Relaxed structures from a DFT study of interstitial H near the interface of amorphous HfO2 on amorphous InGa3Zn2O8

They can include metastable forms and reference structures, such as a clean host or a free molecule. Learned potentials proposed many of the starting structures, and made any amorphous part.

A periodic cell (Ga30HHf40In10O160Zn20, charge +1), relaxed in r2SCAN:
261
Lattice="11 0 0 0 11 0 0 0 25.96" pbc="T T T"
Ga 0.867 4.865 0.126
O 6.184 8.392 0.053
O 7.991 1.879 0.317
O 0.665 1.386 0.458
Ga 1.789 9.392 0.557
O 4.356 0.002 0.664
H 7.443 2.59 0.746
O 4.482 5.751 0.738
O 10.271 5.864 0.917
O 0.388 8.19 0.878
O 3.402 8.471 0.91
Zn 4.816 1.901 1.007
O 7.786 9.937 1.219
In 9.912 2.523 1.265
O 1.811 5.538 1.628
O 7.189 5.867 1.67
Zn 7.063 7.954 1.789
In 9.85 9.75 1.828
Zn 7.379 0.694 1.863
O 1.105 10.398 1.974
O 6.218 2.755 2.087
Zn 5.665 4.661 2.054
Ga 4.517 9.773 2.083
Ga 1.478 1.294 2.194
O 3.21 2.049 2.211
Ga 0.496 6.785 2.248
O 8.982 7.766 2.378
O 9.386 0.827 2.471
O 0.656 3.059 2.484
In 3.446 6.788 2.469
O 8.906 3.767 2.613
Ga 8.876 5.652 2.56
Zn 2.645 3.87 2.733
O 5.235 8.09 2.853
O 5.837 0.076 2.998
O 1.704 7.864 3.136
O 4.234 4.95 3.39
O 3.394 10.172 3.494
Zn 7.492 2.932 3.604
O 10.587 5.831 3.56
Zn 4.08 1.013 3.746
Ga 1.537 9.664 3.752
Ga 0.189 4.13 3.971
O 10.322 9.625 3.983
O 1.197 0.751 4.098
O 8.156 6.052 4.314
In 10.099 0.784 4.526
In 9.054 7.953 4.524
Ga 6.751 10.638 4.532
O 1.923 4.356 4.594
Ga 5.423 7.874 4.725
O 7.083 8.87 4.718
O 3.484 6.955 4.877
O 8.037 0.956 4.957
O 10.268 2.97 5.057
O 6.591 3.548 5.124
Ga 3.505 5.103 5.195
O 3.674 1.993 5.282
Ga 7.203 5.183 5.577
O 1.636 9.329 5.606
O 5.864 6.415 5.727
O 5.856 0.267 5.998
In 1.91 1.242 6.054
Zn 5.048 2.9 6.213
Ga 2.776 8.048 6.166
O 4.59 8.7 6.375
O 9.749 7.902 6.473
O 10.824 0.324 6.567
Zn 0.029 9.314 6.702
Ga 7.471 1.13 6.786
Ga 10.442 3.396 6.833
O 4.079 4.541 6.865
Ga 4.751 10.386 7.148
O 1.057 2.655 7.336
O 7.938 5.191 7.29
O 10.538 5.151 7.3
O 3.038 0.015 7.416
Zn 5.67 7.229 7.429
O 6.315 2.332 7.591
O 9.086 2.308 7.582
Ga 9.123 6.617 7.638
O 2.04 7.434 7.727
O 8.319 10.753 7.783
Ga 9.935 0.618 8.223
O 7.417 7.649 8.23
Zn 0.935 5.878 8.291
O 5.794 10.414 8.64
In 7.692 3.61 8.693
O 0.395 9.826 8.67
Ga 4.206 4.667 8.804
O 4.554 6.654 8.897
Ga 7.456 9.419 8.863
Ga 2.202 10.335 8.921
Zn 1.776 2.661 9.039
Zn 5.472 1.537 9.197
O 3.776 2.862 9.153
O 10.211 6.904 9.22
Ga 2.863 7.389 9.466
O 6.012 4.618 9.613
O 2.377 5.462 9.608
O 3.476 9.178 9.576
O 1.954 0.776 9.987
Ga 10.723 8.694 10.024
O 9.92 1.009 10.05
O 7.186 2.045 10.091
O 8.949 9.335 10.133
In 6.33 6.639 10.203
O 8.872 4.161 10.45
O 6.431 8.824 10.489
O 1.349 7.843 10.605
Ga 9.563 5.872 10.686
Ga 4.878 9.89 10.681
O 4.855 0.712 10.804
O 1.135 3.144 10.773
Ga 8.312 0.922 11.015
Zn 0.498 0.449 11.16
In 3.323 1.996 11.217
O 8.157 6.859 11.193
Ga 1.85 4.805 11.425
Zn 7.219 3.466 11.553
O 3.55 4.024 11.691
O 10.981 5.326 11.695
Ga 7.957 8.8 11.693
O 5.07 6.69 11.87
O 0.086 9.604 11.857
In 10.267 3.14 12.015
O 7.693 10.673 12.21
O 4.515 9.37 12.391
O 8.344 2.096 12.504
Ga 4.741 5.065 12.526
Ga 1.14 8.042 12.496
O 10.969 1.29 12.832
O 2.111 6.324 12.822
O 2.803 0.932 12.927
O 6.251 4.14 12.984
Zn 5.689 8.06 13.19
O 1.287 3.727 13.335
O 10.589 7.411 13.408
O 7.59 8.243 13.387
Zn 10.354 10.396 13.461
Zn 3.449 10.215 13.631
O 9.705 4.19 13.812
Hf 0.243 5.519 13.871
Hf 7.407 0.803 14.073
Hf 1.559 1.945 14.092
O 2.106 8.615 14.062
O 4.293 5.233 14.372
Zn 8.923 7.452 14.526
O 5.721 2.021 14.689
Hf 3.176 6.914 14.703
O 8.905 10.665 14.729
Hf 5.731 4.009 15.039
O 4.915 7.934 14.968
O 0.512 10.769 15.046
O 8.462 2.131 15.329
O 6.108 10.607 15.254
O 1.657 5.663 15.363
O 3.038 2.447 15.484
O 3.282 10.572 15.529
O 7.321 5.054 15.609
O 10.066 5.947 15.616
O 0.411 2.169 15.761
Hf 9.125 4.079 15.804
Hf 9.933 0.836 16.09
Hf 4.592 0.977 16.087
O 7.945 7.864 16.15
Hf 1.558 9.449 16.139
Hf 6.163 8.851 16.402
O 2.698 7.661 16.6
O 10.988 8.1 16.7
O 5.392 3.949 17.03
O 10.955 4.108 17.044
Hf 1.828 2.979 17.137
Hf 0.68 6.199 17.069
O 10.107 10.372 17.488
O 5.936 1.206 17.588
O 5.482 7.178 17.552
O 8.444 4.264 17.733
Hf 9.129 8.482 17.721
Hf 6.847 5.613 17.793
O 3.482 1.849 17.87
O 9.517 1.827 17.866
O 4.933 9.708 17.903
O 7.488 9.694 17.874
O 2.126 10.073 17.898
O 2.178 4.807 18.006
Hf 3.689 8.066 18.419
O 1.037 1.785 18.571
O 8.239 6.836 18.68
Hf 5.256 2.83 18.778
Hf 10.068 3.64 18.886
O 10.759 5.751 18.907
O 1.658 7.499 18.982
Hf 10.051 0.409 19.232
Hf 6.386 10.921 19.169
Hf 2.659 0.483 19.292
O 6.1 4.729 19.428
O 10.133 8.425 19.529
O 3.836 6.423 19.639
O 6.901 2.082 19.771
Hf 1.78 5.6 19.904
O 4.609 0.927 19.979
O 3.256 9.41 20.087
O 8.337 10.795 20.096
O 0.748 10.782 20.182
O 0.731 3.882 20.34
O 8.889 4.535 20.29
O 9.838 2.076 20.435
O 4.14 3.437 20.396
Hf 9.461 6.517 20.437
Hf 0.973 8.762 20.479
O 6.109 9.721 20.866
O 2.347 1.549 21.137
Hf 4.729 5.311 21.146
Hf 7.603 3.271 21.207
O 0.398 6.793 21.266
O 8.03 7.672 21.312
Hf 0.544 2.248 21.502
O 2.656 5.597 21.732
Hf 8.048 9.622 21.761
Hf 4.372 9.045 21.861
O 10.211 9.433 21.913
Hf 4.17 1.996 21.958
O 6.626 4.898 21.964
O 5.252 7.162 21.991
O 2.274 8.449 22.134
O 6.194 2.164 22.463
O 9.118 5.747 22.544
O 4.305 10.968 22.547
O 8.697 2.741 22.863
O 4.22 3.956 22.872
Hf 7.19 6.661 22.935
Hf 1.62 6.772 23.045
O 0.509 3.422 23.113
O 0.393 0.916 23.241
O 6.998 8.727 23.374
O 8.611 10.747 23.477
Hf 10.621 10.13 23.689
Hf 9.693 4.294 23.777
O 3.17 1.704 24.003
O 0.384 8.23 23.998
O 4.22 8.929 24.03
Hf 7.05 2.224 24.27
O 3.056 6.331 24.407
O 0.263 5.785 24.462
O 5.748 5.973 24.458
Hf 3.947 10.869 24.574
O 6.231 0.329 24.745
Hf 1.282 2.128 24.675
Hf 4.126 4.467 24.746
O 7.951 4.065 24.816
O 8.342 6.906 24.78
O 1.958 10.387 24.996
Hf 7.466 9.761 25.066
O 5.421 2.984 25.337
O 2.314 3.808 25.445
Hf 4.558 7.439 25.357
Hf 10.175 7.36 25.363
O 9.582 9.44 25.426
O 10.641 3.492 25.517
Zn 7.232 5.558 25.763

A periodic cell (Ga30HHf40In10O160Zn20, charge -1), relaxed in r2SCAN:
261
Lattice="11 0 0 0 11 0 0 0 25.96" pbc="T T T"
O 0.541 1.29 0.352
Ga 1.812 9.378 0.519
Ga 0.88 4.438 0.734
O 4.427 5.795 0.711
O 4.369 10.971 0.661
O 0.433 8.17 0.823
In 9.517 2.392 0.949
O 10.288 5.756 0.923
O 3.407 8.443 0.899
Zn 4.759 1.889 1.039
O 7.866 9.742 1.349
O 7.242 5.98 1.652
Zn 7.077 7.948 1.733
Zn 7.487 0.522 1.81
H 7.071 1.998 1.822
O 1.742 5.683 1.754
In 9.969 9.708 1.806
O 1.116 10.377 1.952
Ga 1.313 1.331 2.081
Zn 5.609 4.974 2.068
Ga 4.507 9.708 2.058
O 3.076 1.842 2.23
O 0.561 3.161 2.226
Ga 0.328 6.854 2.297
O 9.534 0.77 2.373
O 8.684 3.688 2.413
O 9.32 7.687 2.431
O 5.313 3.115 2.451
In 3.296 6.828 2.493
Ga 8.918 5.526 2.564
O 5.226 8.03 2.824
O 5.782 10.944 3.019
O 1.547 7.888 3.244
Zn 7.112 2.944 3.291
Zn 3.478 3.402 3.354
O 3.371 9.992 3.525
O 4.324 5.261 3.56
O 10.587 5.678 3.594
Zn 4.027 0.793 3.717
Ga 1.48 9.69 3.766
Ga 0.457 4.098 3.853
O 1.172 0.807 4.047
O 10.327 9.677 4.062
O 8.117 6.071 4.26
In 10.08 0.854 4.452
In 9.054 7.961 4.509
Ga 6.743 10.596 4.53
O 2.118 4.266 4.633
Ga 5.374 7.851 4.688
O 7.06 8.822 4.745
O 8.065 0.848 4.971
O 10.443 2.984 4.962
O 3.411 7.121 4.962
O 3.697 2.018 5.135
O 6.651 3.503 5.072
Ga 3.549 5.306 5.296
Ga 7.181 5.174 5.51
O 5.808 6.396 5.731
O 1.647 9.519 5.671
O 5.851 0.302 5.985
In 1.902 1.272 5.995
Zn 5.068 2.919 6.138
Ga 2.767 8.229 6.237
O 4.616 8.755 6.441
O 9.758 7.928 6.459
O 10.815 0.409 6.566
Zn 10.956 9.418 6.636
Ga 7.476 1.168 6.734
Ga 10.495 3.439 6.733
O 4.096 4.539 6.89
O 7.928 5.233 7.235
Ga 4.78 10.445 7.172
O 1.101 2.703 7.305
O 10.548 5.174 7.293
O 3.082 0.133 7.425
Zn 5.698 7.282 7.412
O 9.107 2.386 7.514
O 6.318 2.369 7.559
Ga 9.134 6.634 7.605
O 2.046 7.485 7.748
O 8.318 10.821 7.801
Ga 9.928 0.712 8.197
O 7.434 7.689 8.224
Zn 0.942 5.924 8.278
In 7.714 3.651 8.644
O 0.418 9.857 8.65
O 5.814 10.468 8.671
Ga 4.229 4.699 8.805
O 4.573 6.692 8.894
Ga 7.48 9.462 8.859
Ga 2.209 10.392 8.89
Zn 1.791 2.693 9.018
Zn 5.481 1.599 9.189
O 3.792 2.9 9.172
O 10.223 6.933 9.2
Ga 2.882 7.434 9.464
O 6.039 4.651 9.606
O 2.39 5.501 9.598
O 3.485 9.233 9.56
O 1.962 0.815 9.982
O 9.928 1.061 10.033
Ga 10.748 8.725 9.994
O 7.209 2.087 10.054
O 8.973 9.363 10.123
In 6.343 6.677 10.192
O 8.884 4.194 10.42
O 6.448 8.855 10.482
O 1.365 7.872 10.602
Ga 9.578 5.9 10.664
Ga 4.902 9.946 10.66
O 4.877 0.769 10.81
O 1.146 3.183 10.756
Ga 8.316 0.963 10.997
Zn 0.5 0.471 11.142
In 3.324 2.033 11.219
O 8.173 6.886 11.178
Ga 1.858 4.847 11.405
Zn 7.226 3.507 11.521
O 3.55 4.063 11.691
O 10.99 5.358 11.681
Ga 7.978 8.83 11.678
O 0.093 9.631 11.843
O 5.088 6.719 11.866
In 10.278 3.165 11.999
O 7.702 10.706 12.187
O 4.539 9.418 12.372
O 8.346 2.131 12.483
Ga 4.751 5.096 12.524
Ga 1.145 8.069 12.489
O 10.977 1.313 12.816
O 2.115 6.345 12.812
O 2.805 0.955 12.92
O 6.241 4.137 12.963
Zn 5.702 8.103 13.182
O 1.284 3.742 13.337
O 10.598 7.439 13.401
O 7.608 8.271 13.366
Zn 10.363 10.422 13.451
Zn 3.467 10.24 13.629
O 9.705 4.216 13.783
Hf 0.245 5.542 13.864
O 2.124 8.64 14.039
Hf 7.405 0.818 14.066
Hf 1.563 1.962 14.096
O 4.295 5.256 14.366
Zn 8.931 7.484 14.527
O 5.718 2.024 14.681
Hf 3.179 6.94 14.699
O 8.908 10.681 14.71
O 4.918 7.959 14.948
Hf 5.72 4.014 15.036
O 0.511 10.774 15.036
O 8.466 2.141 15.312
O 6.122 10.619 15.257
O 1.653 5.694 15.355
O 3.034 2.46 15.489
O 3.292 10.593 15.523
O 7.306 5.067 15.571
O 10.059 5.963 15.598
O 0.409 2.164 15.758
Hf 9.116 4.101 15.783
Hf 9.928 0.84 16.092
Hf 4.6 0.994 16.107
O 7.942 7.898 16.132
Hf 1.556 9.461 16.145
Hf 6.153 8.863 16.419
O 2.706 7.686 16.585
O 10.988 8.107 16.691
O 5.393 3.905 17.012
O 10.945 4.111 17.022
Hf 0.676 6.205 17.079
Hf 1.819 2.976 17.151
O 5.464 7.167 17.528
O 10.091 10.372 17.482
O 5.941 1.188 17.605
O 8.42 4.249 17.684
Hf 9.119 8.479 17.732
Hf 6.83 5.606 17.796
O 9.498 1.818 17.865
O 3.48 1.858 17.885
O 4.922 9.696 17.908
O 7.471 9.678 17.9
O 2.106 10.114 17.879
O 2.173 4.811 18.001
Hf 3.676 8.059 18.431
O 1.016 1.776 18.558
O 8.222 6.822 18.65
Hf 5.267 2.819 18.808
Hf 10.041 3.621 18.877
O 10.729 5.737 18.882
O 1.637 7.484 18.951
Hf 10.058 0.405 19.239
Hf 6.393 10.922 19.221
Hf 2.663 0.482 19.323
O 6.042 4.754 19.4
O 10.111 8.407 19.524
O 3.824 6.451 19.679
O 6.909 2.071 19.793
Hf 1.757 5.595 19.916
O 4.619 0.909 19.972
O 3.241 9.418 20.058
O 8.357 10.773 20.104
O 8.813 4.491 20.208
O 0.747 10.769 20.183
O 0.697 3.878 20.312
O 4.18 3.416 20.443
Hf 9.444 6.451 20.435
O 9.829 2.062 20.453
Hf 0.945 8.739 20.498
O 6.122 9.709 20.917
O 2.35 1.593 21.117
Hf 4.71 5.3 21.193
O 0.395 6.749 21.241
Hf 7.613 3.229 21.291
O 8.014 7.614 21.28
Hf 0.536 2.25 21.524
O 2.641 5.524 21.723
Hf 8.088 9.559 21.764
Hf 4.332 9.014 21.863
O 10.282 9.34 21.92
Hf 4.189 2 22.019
O 6.6 4.852 21.976
O 5.267 7.145 22.041
O 2.284 8.379 22.078
O 9.082 5.625 22.415
O 6.208 2.106 22.485
O 4.193 10.939 22.497
O 4.219 3.954 22.937
Hf 7.237 6.61 22.939
O 8.668 2.793 22.951
O 0.463 3.409 23.125
Hf 1.629 6.703 23.075
O 0.417 0.878 23.206
O 8.662 10.701 23.375
O 7.211 8.637 23.472
Hf 10.658 10.082 23.705
Hf 9.685 4.36 23.897
O 3.181 1.715 24.006
O 0.504 8.222 24.032
O 4.216 8.903 23.997
O 0.214 5.774 24.276
Hf 7.102 2.105 24.378
O 3.127 6.288 24.363
O 5.833 5.917 24.51
O 6.075 0.25 24.598
Hf 3.958 10.856 24.55
Hf 1.254 2.125 24.666
O 8.522 6.454 24.698
Hf 4.098 4.413 24.845
O 1.956 10.378 24.972
Hf 7.539 9.911 25.096
O 8.118 3.761 25.201
Hf 10.274 7.229 25.338
Hf 4.627 7.418 25.327
O 5.463 2.952 25.407
O 9.562 9.282 25.353
O 10.705 3.47 25.532
O 2.329 3.722 25.608
O 8.275 1.026 25.699
Zn 7.263 5.365 25.797
O 6.215 8.462 25.952

A periodic cell (Ga30HHf40In10O160Zn20, charge -1), relaxed in r2SCAN:
261
Lattice="11 0 0 0 11 0 0 0 25.96" pbc="T T T"
O 8.167 1.368 0.002
Ga 0.834 4.902 0.235
O 0.598 1.343 0.394
Ga 1.822 9.46 0.541
O 4.408 5.785 0.684
O 4.248 10.989 0.681
O 0.348 8.347 0.813
O 10.272 5.965 0.89
O 3.372 8.464 0.951
O 8.25 9.809 1.002
Zn 4.83 1.839 1.083
In 9.688 2.469 1.141
Zn 7.464 0.501 1.674
O 7.229 6.24 1.708
Zn 7.2 8.242 1.726
O 1.7 5.606 1.767
H 5.994 3.637 1.877
In 10.064 9.833 2.012
O 1.189 10.465 2.014
Ga 1.413 1.367 2.143
Zn 5.544 5.168 2.137
Ga 4.472 9.659 2.067
O 3.154 2.105 2.167
Ga 0.224 6.938 2.317
O 0.475 3.031 2.362
O 8.654 3.799 2.446
O 9.355 0.848 2.542
O 9.356 7.813 2.584
O 6.279 9.888 2.558
Zn 2.58 3.895 2.655
Ga 8.797 5.665 2.665
In 3.131 6.797 2.822
O 6.083 1.387 2.855
O 4.907 7.821 3.052
Zn 6.981 3.119 3.197
O 1.472 8.027 3.2
O 4.082 4.925 3.458
O 3.488 10.307 3.51
O 10.512 5.697 3.565
Zn 4.143 1.166 3.751
Ga 0.09 4.015 3.897
Ga 1.607 9.837 3.858
O 1.183 0.833 4.124
O 10.342 9.781 4.187
Ga 6.658 10.706 4.182
O 8.082 6.213 4.357
In 9.995 0.879 4.634
O 1.787 3.934 4.59
Ga 5.6 7.872 4.721
In 9.021 8.117 4.652
O 7.072 8.959 4.93
O 6.643 3.598 5.002
O 2.838 6.526 5.041
O 10.138 2.994 5.098
O 7.987 0.6 5.155
O 3.716 2.311 5.209
Ga 3.318 4.757 5.261
O 5.482 0.257 5.522
Ga 7.187 5.206 5.565
O 5.75 6.357 5.718
O 1.69 9.357 5.675
In 1.938 1.562 5.965
Zn 5.238 2.914 6.155
Ga 2.604 7.872 6.165
O 4.432 8.54 6.244
O 9.736 8.03 6.582
O 10.911 0.506 6.665
Zn 0.029 9.486 6.691
Ga 7.11 0.554 6.807
Ga 10.493 3.532 6.825
Ga 4.554 10.303 6.783
O 4.125 4.457 6.916
O 10.591 5.313 7.176
O 3.035 0.167 7.341
O 1.2 2.963 7.301
O 7.974 5.165 7.255
Zn 5.591 7.232 7.39
O 6.411 2.151 7.496
Ga 9.163 6.61 7.614
O 1.973 7.462 7.825
O 9.356 2.532 7.855
O 8.444 10.75 7.9
O 5.99 10.382 7.975
O 7.389 7.577 8.22
Ga 9.938 0.791 8.262
Zn 0.934 5.874 8.339
In 7.703 3.544 8.637
O 0.447 9.828 8.688
Ga 4.194 4.648 8.795
Ga 7.526 9.357 8.792
Ga 2.232 10.389 8.826
O 4.54 6.656 8.904
Zn 1.746 2.66 9.039
Zn 5.423 1.568 9.077
O 3.781 2.841 9.185
O 10.213 6.873 9.256
O 6.023 4.593 9.534
Ga 2.866 7.406 9.475
O 3.519 9.211 9.486
O 2.387 5.443 9.63
O 1.952 0.789 9.958
Ga 10.765 8.682 10.001
O 9.904 1.006 10.141
O 7.124 2.039 10.087
In 6.349 6.623 10.118
O 8.976 9.269 10.143
O 6.411 8.916 10.355
O 8.84 4.158 10.489
O 4.824 0.613 10.595
O 1.394 7.857 10.629
Ga 9.539 5.867 10.714
Ga 4.813 9.819 10.732
O 1.132 3.133 10.783
Ga 8.257 0.919 11.009
Zn 0.514 0.429 11.155
In 3.366 1.97 11.175
O 8.111 6.855 11.186
Ga 1.861 4.787 11.435
Zn 7.219 3.477 11.538
O 3.57 4.007 11.691
O 10.983 5.319 11.696
Ga 7.936 8.809 11.656
O 5.12 6.688 11.823
O 0.112 9.606 11.868
In 10.259 3.107 11.984
O 7.628 10.669 12.197
O 4.508 9.327 12.427
O 8.331 2.079 12.508
Ga 4.756 5.073 12.504
Ga 1.152 8.047 12.506
O 2.125 6.328 12.82
O 2.893 0.951 12.916
O 0.033 1.299 12.85
O 6.239 4.115 12.976
Zn 5.719 8.007 13.2
O 1.345 3.749 13.336
O 10.597 7.404 13.397
O 7.607 8.254 13.358
Zn 10.39 10.406 13.464
Zn 3.461 10.212 13.67
O 9.741 4.156 13.799
Hf 0.254 5.51 13.862
Hf 7.425 0.805 14.078
Hf 1.63 1.975 14.078
O 2.121 8.623 14.063
O 4.304 5.256 14.346
Zn 8.95 7.488 14.519
O 5.751 2.015 14.705
Hf 3.181 6.925 14.704
O 8.926 10.667 14.716
Hf 5.707 4.004 15.046
O 4.93 7.935 14.959
O 0.512 10.726 15.057
O 8.501 2.124 15.327
O 6.12 10.605 15.252
O 1.666 5.673 15.355
O 3.099 2.478 15.489
O 3.281 10.603 15.541
O 7.309 5.048 15.572
O 10.069 5.941 15.594
O 0.488 2.128 15.752
Hf 9.116 4.088 15.787
Hf 9.97 0.833 16.087
Hf 4.624 0.977 16.122
O 7.97 7.888 16.128
Hf 1.567 9.444 16.174
Hf 6.179 8.859 16.408
O 2.728 7.678 16.591
O 10.998 8.089 16.694
O 5.404 3.936 17.032
O 10.961 4.088 17.017
Hf 1.853 2.966 17.148
Hf 0.681 6.184 17.067
O 5.495 7.188 17.544
O 10.128 10.375 17.492
O 5.982 1.218 17.602
O 8.438 4.258 17.7
Hf 9.141 8.485 17.731
Hf 6.85 5.614 17.798
O 9.547 1.828 17.863
O 3.51 1.854 17.888
O 4.943 9.731 17.871
O 7.492 9.683 17.88
O 2.141 10.088 17.91
O 2.192 4.807 17.988
Hf 3.71 8.079 18.428
O 1.054 1.762 18.563
O 8.245 6.833 18.655
Hf 5.294 2.832 18.817
Hf 10.062 3.638 18.883
O 10.755 5.741 18.875
O 1.677 7.489 18.945
Hf 10.126 0.43 19.237
Hf 6.43 10.942 19.198
Hf 2.7 0.489 19.339
O 6.077 4.765 19.412
O 10.16 8.399 19.508
O 3.854 6.447 19.66
O 6.941 2.087 19.802
Hf 1.805 5.605 19.897
O 4.652 0.932 19.976
O 3.306 9.428 20.065
O 8.399 10.792 20.057
O 8.854 4.511 20.241
O 0.805 10.765 20.188
O 0.736 3.9 20.296
O 4.207 3.432 20.449
Hf 9.481 6.481 20.435
O 9.871 2.08 20.465
Hf 0.995 8.738 20.467
O 6.155 9.742 20.889
O 2.371 1.619 21.135
Hf 4.76 5.317 21.181
O 0.443 6.762 21.233
Hf 7.646 3.235 21.304
O 8.061 7.652 21.285
Hf 0.566 2.321 21.55
O 2.687 5.522 21.71
Hf 8.114 9.622 21.735
Hf 4.389 9.047 21.881
O 10.3 9.389 21.863
Hf 4.211 2.035 22.038
O 6.662 4.892 21.973
O 5.296 7.169 22.01
O 2.35 8.378 22.057
O 9.171 5.703 22.44
O 6.232 2.16 22.512
O 4.249 10.98 22.52
Hf 7.245 6.656 22.932
O 8.715 2.831 22.971
O 4.287 3.993 22.951
Hf 1.698 6.715 23.048
O 0.484 3.506 23.14
O 0.422 0.982 23.226
O 8.628 10.837 23.307
O 7.147 8.702 23.399
Hf 10.759 10.114 23.612
Hf 9.65 4.409 23.896
O 0.566 8.221 23.941
O 3.169 1.748 24.021
O 4.229 8.938 24.021
Hf 7.088 2.222 24.431
O 3.158 6.349 24.365
O 0.352 5.79 24.468
O 5.843 6.016 24.519
Hf 3.96 10.891 24.573
O 6.098 0.326 24.683
Hf 1.259 2.195 24.693
O 8.53 6.586 24.676
Hf 4.154 4.484 24.861
O 1.924 10.386 24.934
O 9.569 9.286 24.994
Hf 7.558 9.925 24.974
O 7.98 3.991 25.05
Hf 10.269 7.397 25.273
Hf 4.616 7.478 25.409
O 5.413 2.948 25.487
O 2.31 3.86 25.525
O 10.652 3.538 25.561
Zn 7.282 5.572 25.866
O 6.217 8.548 25.957
